Relaxed structures: amorphous Zr54Ti24Ni22

A learned potential made each cell by melting and quenching, and DFT then relaxed it at 0 K.

A cell of the glass, with its volume free (22 Ni, 24 Ti and 54 Zr atoms), relaxed in r2SCAN:
100
Lattice="12.3475 0 0 0 12.3475 0 0 0 12.3475" pbc="T T T"
Zr 1.626 2.518 0.11
Zr 9.258 0.193 0.17
Ni 8.709 2.968 0.229
Ti 0.311 5.101 0.249
Zr 11.215 10.139 0.192
Ti 11.074 2.665 0.332
Ni 12.13 7.548 0.568
Ni 6.812 11.133 0.728
Ni 4.163 3.316 1.017
Zr 4.496 0.785 1.269
Zr 9.644 7.604 1.342
Zr 4.18 9.99 1.439
Ni 1.164 9.729 1.48
Zr 4.992 6.019 1.629
Ti 6.727 8.582 1.729
Ni 9.034 10.178 1.712
Zr 6.889 3.452 1.89
Ti 9.794 4.67 1.959
Zr 2.389 7.502 1.974
Zr 11.985 0.222 2.092
Ti 7.245 0.625 2.166
Ti 2.462 4.603 2.186
Ni 2.382 1.686 2.539
Ti 0.167 3.076 2.548
Ti 12.194 6.057 2.69
Ti 9.753 2.119 2.79
Ti 2.193 11.352 2.965
Zr 11.659 9.27 3.202
Ni 6.918 10.538 3.199
Zr 7.297 6.232 3.559
Zr 4.535 2.904 3.818
Ni 9.979 6.418 3.785
Zr 9.367 11.611 3.802
Zr 4.969 12.063 3.915
Ni 8.728 4.104 4.232
Ni 1.513 6.614 4.245
Zr 5.043 8.783 4.206
Zr 8.678 8.685 4.328
Zr 4.07 5.949 4.549
Ni 0.157 11.334 4.535
Zr 7.637 1.875 4.841
Zr 11.172 4.219 4.842
Zr 2.199 1.06 4.941
Ni 6.29 4.328 4.945
Zr 2.01 9.097 4.91
Zr 11.365 1.197 5.079
Zr 1.79 4.094 5.094
Zr 11.795 7.212 5.58
Zr 6.924 10.71 6.102
Zr 10.792 10.061 6.191
Ni 8.99 0.015 6.306
Ti 3.871 11.141 6.267
Zr 9.101 5.981 6.377
Ti 5.591 1.158 6.513
Zr 6.259 7.069 6.528
Ti 4.231 3.896 6.722
Ti 9.693 2.761 7.031
Ni 8.497 8.419 6.979
Zr 2.297 6.226 7.084
Zr 1.158 11.62 7.118
Ti 3.852 8.636 7.245
Zr 7.085 4.087 7.316
Ni 12.065 5.348 7.282
Zr 0.201 2.765 7.513
Ti 3.097 1.405 7.624
Ti 10.818 0.253 7.877
Ni 10.645 7.61 7.95
Zr 0.987 8.714 7.868
Zr 7.927 0.879 8.487
Zr 8.885 10.124 8.633
Ti 5.297 11.962 8.561
Ti 5.289 2.482 8.907
Ti 10.308 4.994 8.865
Zr 4.996 5.898 9.003
Zr 6.002 9.132 8.971
Ti 7.95 6.883 9.134
Zr 2.474 3.861 9.198
Ni 3.036 7.577 9.414
Zr 3.002 10.598 9.457
Zr 0.459 6.264 9.742
Zr 12.128 10.49 9.654
Zr 0.911 0.999 9.837
Zr 10.347 2.224 9.942
Zr 7.923 3.972 10.244
Ni 9.969 11.779 10.217
Zr 10.516 7.931 10.444
Ni 7.439 11.536 10.432
Ni 0.024 3.842 10.458
Zr 3.708 1.457 10.865
Ti 5.187 11.129 11.278
Ti 5.312 4.093 11.444
Zr 1.642 8.584 11.404
Zr 6.667 1.439 11.532
Zr 4.855 8.044 11.492
Zr 7.999 9.338 11.548
Ti 10.101 5.315 11.584
Ni 11.758 0.371 11.711
Zr 2.896 5.564 11.673
Zr 7.384 6.245 12.274
Zr 1.946 11.666 12.302

A cell of the glass, with its volume free (22 Ni, 24 Ti and 54 Zr atoms), relaxed in r2SCAN:
100
Lattice="12.3548 0 0 0 12.3548 0 0 0 12.3548" pbc="T T T"
Zr 6.87 9.308 0.098
Ti 3.844 6.191 0.176
Ni 5.261 3.938 0.306
Ti 6.843 5.837 0.315
Zr 2.493 0.787 0.602
Zr 9.244 7.561 0.722
Ti 1.3 5.658 0.846
Ti 2.187 10.256 0.845
Zr 0.251 2.867 0.952
Ni 10.118 1.069 1.138
Ti 7.489 3.047 1.29
Zr 7.559 0.048 1.427
Ni 2.406 7.991 1.428
Zr 12.132 8.628 1.403
Ti 3.178 3.733 1.64
Ti 12.038 11.981 1.729
Ti 4.958 8.098 1.989
Zr 4.845 11.068 2.021
Ni 9.968 10.143 2.108
Zr 11.248 5.567 2.332
Ni 7.291 7.417 2.336
Zr 5.124 1.768 2.686
Zr 5.65 5.188 2.78
Ti 8.54 5.182 2.905
Ti 7.624 9.779 2.901
Ni 1.847 11.511 2.851
Ni 2.323 1.61 3.042
Zr 10.2 2.688 3.093
Zr 2.87 6.191 3.209
Ni 7.663 2.168 3.619
Zr 9.997 8.112 3.74
Ti 2.655 9.317 3.671
Zr 0.802 3.801 3.792
Zr 9.706 12.009 3.792
Ti 0.528 7.31 4.003
Zr 0.211 0.896 4.436
Zr 12.172 10.191 4.412
Zr 3.673 3.448 4.55
Ti 5.457 9.234 4.521
Zr 6.805 12.168 4.464
Zr 3.541 12.116 4.836
Zr 7.499 7 4.928
Zr 6.751 4.084 5.132
Zr 10.506 5.297 5.203
Zr 4.306 6.697 5.711
Ti 8.874 2.183 5.818
Ni 11.439 7.678 5.925
Zr 8.65 9.861 6.074
Zr 1.503 5.302 6.176
Ni 3.799 9.748 6.171
Zr 5.478 1.68 6.326
Ti 1.705 8.293 6.312
Zr 10.7 12.264 6.637
Zr 2.187 1.979 6.7
Zr 11.634 3.217 6.868
Zr 1.416 11.153 6.93
Ni 8.11 0.19 7
Ni 3.883 4.221 6.981
Zr 6.357 8.13 7.325
Zr 5.889 11.063 7.323
Ti 8.854 4.687 7.364
Ti 11.357 9.434 7.44
Ti 9.335 7.41 7.528
Ni 7.279 2.9 7.661
Zr 6.095 5.229 8.057
Ti 3.66 12.34 8.227
Zr 12.109 6.396 8.357
Ti 0.032 0.92 8.61
Ni 1.741 3.839 8.575
Zr 3.617 9.24 8.594
Ni 1.041 8.866 8.7
Zr 9.658 2.247 8.84
Zr 3.056 6.103 8.804
Zr 4.407 2.869 9.08
Zr 6.875 0.832 9.27
Ni 11.832 10.896 9.324
Ti 9.662 11.805 9.253
Ni 10.108 4.979 9.397
Zr 7.857 9.62 9.435
Ti 2.176 1.564 10.031
Zr 12.135 3.546 10.134
Zr 8.338 6.628 10.183
Zr 10.798 8.642 10.239
Zr 1.782 11.125 10.277
Zr 5.409 7.605 10.389
Zr 7.33 3.64 10.511
Ni 5.206 5.105 10.569
Ni 1.412 5.474 10.693
Zr 4.755 11.164 10.882
Zr 1.733 8.003 11.033
Ni 7.29 11.572 11.242
Zr 11.835 0.73 11.326
Ti 8.84 1.294 11.498
Ti 2.797 3.725 11.487
Zr 11.387 6.156 11.556
Zr 5.349 1.592 11.933
Ni 0.02 10.473 11.927
Zr 9.763 10.799 12.067
Ni 4.069 9.024 12.172
Zr 9.758 3.94 12.347

A cell of the glass, with its volume free (22 Ni, 24 Ti and 54 Zr atoms), relaxed in r2SCAN:
100
Lattice="12.3724 0 0 0 12.3724 0 0 0 12.3724" pbc="T T T"
Ti 1.905 2.665 0.196
Ti 9.639 0.434 0.296
Ti 8.17 10.527 0.325
Ni 2.299 10.439 0.554
Ni 5.902 5.406 0.692
Zr 11.229 5.914 0.731
Ni 5.768 10.431 0.74
Ti 8.322 5.245 0.785
Ti 5.996 2.727 0.857
Zr 3.959 0.52 1.185
Zr 6.767 7.935 1.229
Zr 1.046 8.256 1.164
Zr 0.825 0.124 1.332
Zr 11.168 10.285 1.279
Zr 1.879 5.331 1.699
Zr 11.663 2.888 1.855
Ti 8.508 2.583 1.997
Ti 3.988 3.893 2.104
Zr 6.994 12.266 2.408
Zr 3.98 9.834 2.473
Ni 8.882 10.257 2.557
Zr 4.648 6.771 2.849
Zr 9.666 7.798 2.774
Ti 2.055 2.142 2.951
Ti 6.594 4.596 2.967
Zr 10.156 0.198 3.126
Ni 12.113 6.123 3.056
Zr 9.713 4.898 3.503
Ni 12.14 8.457 3.545
Zr 5.122 2.125 3.704
Ni 7.429 6.681 3.678
Zr 1.129 10.549 3.818
Ni 2.784 0.097 3.9
Zr 6.864 9.351 4.021
Ni 10.447 2.537 4.15
Zr 2.072 7.367 4.193
Zr 0.694 4.195 4.41
Ni 8.22 11.485 4.726
Zr 8.003 1.871 4.8
Zr 10.438 9.942 4.807
Zr 0.101 1.139 4.872
Zr 5.061 11.893 4.884
Zr 3.97 4.677 5.096
Zr 11.683 6.731 5.645
Zr 7.304 4.613 5.728
Ti 2.546 2.327 5.813
Zr 3.671 9.53 5.762
Zr 5.667 7.176 5.901
Zr 8.816 7.333 5.962
Ni 0.965 8.949 5.971
Zr 10.435 3.622 6.437
Ni 0.005 11.316 6.426
Ti 2.271 12 6.371
Ti 7.203 0.058 6.721
Zr 10.032 0.07 6.801
Zr 5.243 2.196 6.859
Ti 2.872 6.944 6.973
Zr 7.521 9.737 7.118
Zr 0.826 4.649 7.34
Zr 11.126 9.341 7.552
Ti 7.992 2.637 7.661
Zr 0.251 1.46 7.901
Ni 3.223 3.947 7.852
Ni 0.599 7.338 7.957
Ni 2.96 1.476 8.107
Ni 10.713 6.296 8.13
Ni 7.003 7.088 8.174
Zr 4.652 11.621 8.187
Zr 5.378 4.986 8.357
Ti 8.54 5.136 8.425
Zr 1.868 9.732 8.459
Zr 4.757 8.338 8.853
Ni 6.582 1.341 9.048
Ti 9.084 7.985 9.011
Ni 12.114 11.434 9.003
Ti 10.944 3.688 9.309
Ti 7.415 11.54 9.302
Ti 2.629 6.488 9.458
Zr 9.413 1.24 9.662
Ni 0.034 5.549 9.711
Zr 1.707 3.334 9.868
Zr 11.871 8.011 10.245
Zr 2.127 0.219 10.322
Zr 9.998 10.656 10.256
Zr 4.541 1.828 10.393
Zr 7.319 3.557 10.735
Ti 9.554 5.834 10.704
Ti 6.651 6.341 10.721
Zr 6.873 9.109 10.684
Ni 2.144 8.691 10.862
Zr 11.919 1.125 11.066
Zr 4.187 10.662 11.181
Ti 0.519 10.515 11.26
Zr 4.116 4.65 11.502
Ti 1.441 6.036 11.534
Ni 12.185 4.008 11.677
Zr 6.756 0.432 11.797
Ti 9.91 3.183 11.916
Zr 9.513 8.214 12.08
Zr 4.028 7.677 12.193

A cell of the glass, with its volume free (22 Ni, 24 Ti and 54 Zr atoms), relaxed in r2SCAN:
100
Lattice="12.3638 0 0 0 12.3638 0 0 0 12.3638" pbc="T T T"
Ni 3.588 7.275 0.702
Ti 4.04 4.622 0.964
Ni 6.686 4.06 1.091
Zr 1.347 2.011 1.178
Ni 8.992 2.939 1.23
Zr 4.628 1.795 1.281
Ti 1.107 11.34 1.501
Zr 10.567 0.89 1.643
Zr 10.967 6.689 1.58
Ti 11.186 3.782 1.758
Zr 1.31 5.229 1.794
Zr 3.852 10.173 1.817
Ti 7.824 10.294 1.808
Ti 6.541 6.869 1.852
Zr 1.235 8.403 1.975
Zr 10.945 10.112 2.2
Zr 7.409 1.702 2.619
Ni 3.024 3.223 2.793
Ni 5.963 8.936 2.841
Zr 8.605 5.019 2.926
Zr 3.861 6.733 3.093
Ti 8.794 8.166 3.057
Ti 5.688 4.381 3.227
Ti 2.839 0.3 3.262
Zr 5.726 11.938 3.349
Ni 0.4 2.982 3.56
Ni 11.679 7.836 3.748
Zr 9.219 11.857 4.03
Zr 12.259 0.413 4.095
Zr 9.841 2.518 4.354
Zr 11.506 5.197 4.38
Zr 1.333 10.365 4.472
Ti 4.092 9.286 4.557
Zr 4.651 2.186 4.723
Zr 6.693 6.883 4.735
Ni 7.189 3.551 4.863
Zr 2.341 4.434 4.899
Ni 9.563 6.875 4.934
Zr 7.153 9.989 4.937
Ni 2.035 1.791 4.996
Zr 1.396 7.434 5.158
Zr 10.503 9.41 5.374
Ni 3.985 7.012 5.597
Zr 7.187 0.985 5.845
Ni 10.494 0.491 6.1
Ti 5.137 4.833 6.131
Zr 4.279 11.797 6.055
Zr 12.214 2.717 6.544
Zr 8.684 4.852 6.46
Ni 0.708 5.191 6.723
Ti 1.745 0.398 6.994
Ni 0.282 8.933 7.025
Zr 5.41 8.953 7.013
Ti 11.973 11.217 7.028
Ti 2.553 9.611 7.091
Ni 6.451 3.187 7.249
Zr 11.177 6.778 7.187
Zr 8.269 8.136 7.171
Ti 8.923 11.2 7.192
Zr 3.049 2.909 7.404
Zr 9.29 1.995 7.656
Zr 3.045 6.321 7.731
Ni 6.539 11.254 7.653
Ni 6.583 5.788 7.798
Ti 5.38 1.352 8.314
Zr 10.797 4.185 8.967
Zr 10.515 9.4 8.95
Ni 3.086 0.791 9.139
Ti 4.782 4.304 9.139
Zr 1.218 4.55 9.183
Ni 3.255 8.679 9.242
Zr 0.814 7.782 9.333
Ti 10.775 12.336 9.253
Zr 5.491 7.463 9.371
Zr 1.208 11.027 9.421
Ti 0.536 1.792 9.495
Zr 7.616 3.784 9.502
Zr 8.846 6.703 9.546
Zr 4.601 10.95 9.46
Zr 7.742 0.394 9.605
Zr 7.608 9.768 9.869
Ni 5.148 1.23 10.688
Ti 2.96 2.673 10.86
Zr 3.148 6.07 10.908
Zr 10.117 2.158 11.136
Ti 11.292 6.293 11.091
Ni 5.16 3.562 11.442
Ti 0.264 3.874 11.649
Zr 6.329 5.813 11.585
Zr 2.404 9.32 11.622
Ti 12.226 0.148 11.651
Zr 11.617 9.33 11.767
Ti 7.207 2.204 11.94
Zr 9.283 11.562 11.864
Zr 2.989 12.289 11.866
Ti 9.069 4.906 12.115
Ni 0.976 6.987 12.083
Zr 5.579 8.818 12.078
Zr 8.747 8.01 12.347
Zr 6.202 11.819 12.338

A cell of the glass, with its volume free (22 Ni, 24 Ti and 54 Zr atoms), relaxed in r2SCAN:
100
Lattice="12.3532 0 0 0 12.3532 0 0 0 12.3532" pbc="T T T"
Zr 8.931 1.556 0.004
Zr 3.842 0.684 0.098
Ni 8.887 5.729 0.144
Ni 7.776 11.7 0.476
Zr 3.726 7.243 0.558
Ni 0.665 3.772 0.808
Ti 1.113 12.043 0.84
Zr 0.973 8.769 1.128
Zr 3.403 3.728 1.156
Zr 10.687 11.485 1.245
Zr 6.356 2.174 1.32
Zr 6.144 8.833 1.342
Ti 1.367 5.918 1.397
Zr 5.978 5.37 1.59
Ni 1.809 1.782 1.789
Zr 11.411 2.204 1.859
Ti 8.497 3.961 1.992
Zr 11.095 5.604 2.175
Zr 8.445 7.146 2.224
Zr 5.727 11.654 2.155
Ni 2.982 11.556 2.444
Ti 8.432 10.475 2.521
Zr 10.882 8.716 2.583
Zr 8.907 1.038 3.081
Ti 4.31 1.792 3.158
Zr 3.621 9.113 3.153
Ni 11.982 0.333 3.451
Zr 3.556 5.718 3.506
Ti 0.827 10.537 3.539
Zr 0.97 3.871 3.673
Ni 6.343 9.645 3.775
Ni 6.442 1.212 4.012
Ti 6.08 4.043 4.078
Ti 5.962 7.097 4.051
Zr 0.959 7.295 4.057
Ni 8.18 5.441 4.16
Zr 1.983 0.84 4.252
Ti 10.223 3.967 4.289
Ti 10.423 11.08 4.352
Ni 3.427 3.374 4.695
Zr 8.503 8.723 4.955
Zr 4.496 11.638 5.142
Ti 7.526 11.688 5.123
Zr 10.536 6.664 5.274
Zr 11.122 1.829 5.554
Zr 8.06 2.496 5.642
Ni 2.109 5.262 5.643
Ni 3.819 7.32 5.553
Zr 2.396 9.689 5.936
Zr 5.671 9.149 6.204
Zr 5.049 1.899 6.322
Ti 11.616 9.272 6.3
Ti 12.328 4.657 6.445
Zr 0.39 11.951 6.512
Zr 7.291 6.229 6.564
Ti 1.919 2.689 6.718
Zr 4.354 4.898 6.734
Ti 9.81 11.768 7.018
Zr 1.475 7.339 7.069
Ni 8.543 9.914 7.181
Zr 9.706 4.311 7.346
Ni 9.394 7.55 7.424
Ti 3.006 0.163 7.606
Ni 8.256 1.293 7.873
Zr 6.447 11.802 7.897
Zr 6.859 3.588 8.372
Ti 10.627 1.492 8.457
Ti 1.948 5.135 8.532
Zr 4.345 7.386 8.469
Ti 0.844 9.818 8.536
Ni 0.86 1.2 8.71
Zr 11.697 6.526 8.815
Zr 3.872 10.153 8.845
Zr 3.744 2.706 8.998
Ti 12.294 3.502 8.98
Zr 7.24 8.813 8.953
Ti 10.315 9.207 9.024
Ni 11.592 11.505 8.971
Ni 6.255 5.892 9.141
Zr 8.898 6.113 9.598
Ni 4.219 0.146 9.863
Ni 9.03 2.689 9.888
Zr 9.047 11.689 10.022
Ti 1.715 11.927 10.316
Zr 6.586 1.23 10.387
Zr 4.07 5.256 10.614
Zr 1.736 7.946 10.556
Ni 4.67 8.449 10.768
Ti 0.988 5.239 11.097
Zr 6.135 10.698 11.126
Zr 11.606 0.983 11.214
Zr 1.763 2.445 11.192
Ti 11.929 10.165 11.237
Ni 4.75 2.868 11.385
Zr 7.146 4.071 11.43
Zr 10.631 4.084 11.448
Zr 6.73 7.141 11.465
Zr 11.064 7.22 11.797
Zr 8.945 9.306 11.976
Zr 3.26 10.172 12.26

A cell of the glass, with its volume free (22 Ni, 24 Ti and 54 Zr atoms), relaxed in r2SCAN:
100
Lattice="12.3595 0 0 0 12.3595 0 0 0 12.3595" pbc="T T T"
Zr 6.864 6.132 0.22
Ni 9.244 5.265 0.433
Ni 0.405 11.783 0.45
Ti 3.466 0.286 0.456
Ti 4.675 7.674 0.772
Ti 11.26 1.12 1.066
Zr 11.58 6.281 1.118
Ti 3.226 3.087 1.233
Zr 7.197 3.099 1.164
Zr 9.537 8.465 1.474
Ti 0.511 3.717 1.64
Ti 1.938 10.256 1.606
Ni 8.852 0.936 1.739
Ni 5.095 1.589 1.816
Zr 5.028 10.767 1.875
Zr 2.103 6.145 2.084
Ti 8.182 10.872 2.183
Zr 10.151 3.516 2.252
Ti 6.676 8.305 2.426
Ni 0.517 8.355 2.362
Zr 1.533 0.94 2.646
Zr 5.048 4.976 2.557
Zr 11.37 10.89 2.667
Zr 8.412 5.868 2.881
Ti 6.82 0.378 3.284
Zr 3.592 8.429 3.292
Ni 2.24 3.67 3.411
Ni 12.173 2.441 3.939
Zr 7.423 3.194 4.01
Zr 10.838 8.104 4.077
Ni 1.061 10.151 4.109
Zr 9.877 1.157 4.194
Ni 8.261 8.394 4.209
Zr 4.507 2.062 4.265
Zr 3.342 11.443 4.269
Zr 12.225 5.103 4.452
Ti 6.163 10.21 4.482
Zr 5.977 6.945 4.782
Ti 1.248 7.862 4.824
Ni 10.004 3.719 4.863
Zr 9.078 10.802 4.978
Zr 3.128 5.594 5.085
Zr 0.142 12.329 5.407
Zr 1.948 2.602 5.711
Zr 8.905 5.829 5.823
Ni 11.295 9.983 6.008
Zr 7.164 1.147 6.057
Zr 5.824 4.28 6.186
Zr 3.951 9.15 6.204
Ni 2.757 0.104 6.476
Ti 5.372 11.62 6.702
Zr 11.46 2.718 6.781
Zr 7.834 8.691 6.805
Zr 11.518 7.303 6.881
Ti 8.476 3.406 7.082
Ni 1.879 7.301 7.172
Zr 1.083 9.843 7.217
Zr 9.742 0.294 7.376
Ni 3.441 4.058 7.51
Zr 4.68 6.685 7.592
Ni 7.632 11.109 7.65
Zr 4.454 1.805 7.823
Zr 1.117 4.945 7.776
Ni 12.075 11.804 7.933
Ti 7.504 6.09 8.304
Ni 9.545 7.402 8.411
Zr 1.346 1.328 8.495
Ti 3.385 11.303 8.524
Zr 10.45 4.967 8.686
Ti 5.657 9.556 8.718
Zr 10.625 9.793 8.957
Ti 7.438 1.813 9.063
Ni 9.786 2.466 9.255
Zr 5.529 4.353 9.252
Zr 2.845 8.563 9.312
Ni 0.103 3.298 9.545
Ni 8.056 9.145 9.459
Ti 5.707 12.218 9.508
Ni 2.861 5.956 9.678
Zr 0.078 7.236 9.732
Ti 2.849 3.528 9.938
Ti 8.368 11.617 9.88
Zr 11.209 0.541 10.207
Ni 3.335 0.742 10.339
Zr 5.499 7.317 10.359
Zr 1.26 11.025 10.515
Zr 8.13 4.267 10.563
Zr 9.489 7.305 10.991
Zr 5.224 2.433 11.303
Zr 4.21 10.269 11.361
Zr 11.048 3.68 11.61
Ti 1.216 5.176 11.604
Ti 8.94 1.545 11.683
Zr 1.275 1.809 11.69
Zr 7.155 9.369 11.903
Ti 3.967 5.269 12.054
Ti 2.279 7.816 12.084
Zr 9.768 10.969 12.117
Zr 12.08 9.024 12.168
Zr 6.662 0.033 12.354
